Relaxed structures: Pbam Bi2Al4O9(010) on C2/m Ga2O3(100)

2 cells of Bi2Al4O9(010) on 5 of Ga2O3(100), with [001] along [001]; the film is strained by +2.3% and −1.2% in the plane and −0.2% along its normal. The learned potential PET-MAD placed the film on the substrate, for up to three pairs of terminations. DFT then relaxed up to 6 Å on each side of the interface, with the rest of the substrate held and the rest of the film rigid, and the same atoms of each slab alone.

The strained slab of Pbam Bi2Al4O9(010) alone (40 Al, 20 Bi and 90 O atoms), relaxed in r2SCAN+rVV10:
150
Lattice="0 5.807 0 -15.1983 0 0 0 0 34.56" pbc="T T F"
Bi -15.058 3.8 6.633
Bi -7.459 3.799 6.633
O -8.399 2.048 6.928
O -0.8 2.048 6.928
O -8.656 5.017 7.742
O -1.058 5.017 7.743
Al -8.107 0.828 8.138
Al -0.508 0.828 8.138
O -13.915 0.755 8.41
O -6.316 0.754 8.41
O -13.879 3.631 8.404
O -6.28 3.631 8.404
Al -13.021 2.177 9.288
Al -5.422 2.176 9.287
Al -13.051 5.159 9.299
Al -5.451 5.159 9.299
O -8.89 1.276 9.639
O -1.291 1.277 9.639
O -11.854 0.775 9.68
O -4.254 0.775 9.68
O -11.949 3.683 9.736
O -4.349 3.683 9.736
Bi -8.157 3.546 10.483
Bi -0.558 3.546 10.484
Al -10.314 0.861 10.553
Al -2.715 0.86 10.553
O -14.006 2.21 10.848
O -6.407 2.21 10.848
O -14.037 5.149 10.833
O -6.438 5.149 10.833
O -10.328 2.272 11.638
O -2.729 2.272 11.638
O -10.247 5.178 11.552
O -2.648 5.178 11.552
Al -14.243 0.764 11.907
Al -6.644 0.764 11.907
Bi -11.858 3.758 11.886
Bi -4.259 3.757 11.886
O -8.272 0.8 12.542
O -0.672 0.8 12.542
O -8.224 3.675 12.641
O -0.625 3.675 12.641
O -13.115 0.793 13.24
O -5.516 0.793 13.24
Al -9.316 2.183 13.242
Al -1.717 2.183 13.242
Al -9.314 5.219 13.241
Al -1.715 5.219 13.241
O -10.404 3.699 13.792
O -2.805 3.699 13.792
O -10.354 0.8 13.954
O -2.754 0.8 13.954
Al -11.994 0.796 14.571
Al -4.394 0.796 14.571
Bi -14.38 3.706 14.575
Bi -6.781 3.706 14.575
O -8.345 2.241 14.9
O -0.745 2.241 14.9
O -8.345 5.153 14.909
O -0.746 5.153 14.909
O -12.145 2.238 15.625
O -4.545 2.238 15.625
O -12.141 5.154 15.622
O -4.542 5.154 15.622
Al -8.194 0.799 15.954
Al -0.595 0.799 15.954
Bi -10.58 3.701 15.952
Bi -2.981 3.701 15.952
O -14.153 0.797 16.571
O -6.554 0.797 16.571
O -14.208 3.698 16.735
O -6.609 3.698 16.735
O -9.318 0.799 17.284
O -1.719 0.799 17.284
Al -13.118 2.183 17.283
Al -5.518 2.183 17.283
Al -13.114 5.218 17.285
Al -5.515 5.218 17.285
O -12.026 3.704 17.837
O -4.427 3.704 17.837
O -12.078 0.798 17.997
O -4.479 0.798 17.997
Al -10.438 0.798 18.616
Al -2.839 0.798 18.616
Bi -8.051 3.7 18.62
Bi -0.452 3.7 18.62
O -14.089 2.248 18.95
O -6.49 2.248 18.95
O -14.086 5.161 18.943
O -6.487 5.161 18.943
O -10.288 2.248 19.665
O -2.688 2.248 19.665
O -10.288 5.163 19.67
O -2.689 5.163 19.67
Al -14.237 0.797 19.998
Al -6.638 0.797 19.998
Bi -11.85 3.698 19.995
Bi -4.251 3.698 19.995
O -8.278 0.796 20.615
O -0.679 0.796 20.615
O -8.226 3.704 20.78
O -0.626 3.704 20.78
O -13.115 0.793 21.328
O -5.516 0.793 21.328
Al -9.316 2.183 21.33
Al -1.717 2.183 21.33
Al -9.314 5.219 21.329
Al -1.715 5.219 21.329
O -10.404 3.699 21.88
O -2.805 3.699 21.88
O -10.359 0.787 22.028
O -2.759 0.787 22.028
Al -11.987 0.827 22.658
Al -4.388 0.827 22.658
Bi -14.366 3.642 22.67
Bi -6.766 3.642 22.67
O -8.313 5.118 22.931
O -0.714 5.118 22.931
O -8.386 2.22 23.017
O -0.787 2.22 23.017
O -12.195 2.251 23.727
O -4.596 2.251 23.727
O -12.219 5.184 23.714
O -4.62 5.184 23.714
Al -8.314 0.727 24.014
Al -0.715 0.727 24.014
Bi -10.462 3.851 24.066
Bi -2.863 3.851 24.066
O -14.272 3.72 24.817
O -6.673 3.72 24.817
O -9.735 0.295 24.928
O -2.135 0.295 24.928
O -14.374 0.818 24.882
O -6.775 0.818 24.882
Al -13.181 2.245 25.261
Al -5.582 2.245 25.261
Al -13.204 5.223 25.273
Al -5.605 5.223 25.273
O -12.313 0.842 26.143
O -4.714 0.842 26.143
O -12.369 3.771 26.176
O -4.77 3.771 26.176
Al -10.523 0.766 26.418
Al -2.923 0.766 26.418
O -9.967 2.39 26.775
O -2.368 2.39 26.775
O -10.254 5.376 27.655
O -2.654 5.376 27.655
Bi -11.147 3.596 27.926
Bi -3.548 3.596 27.926
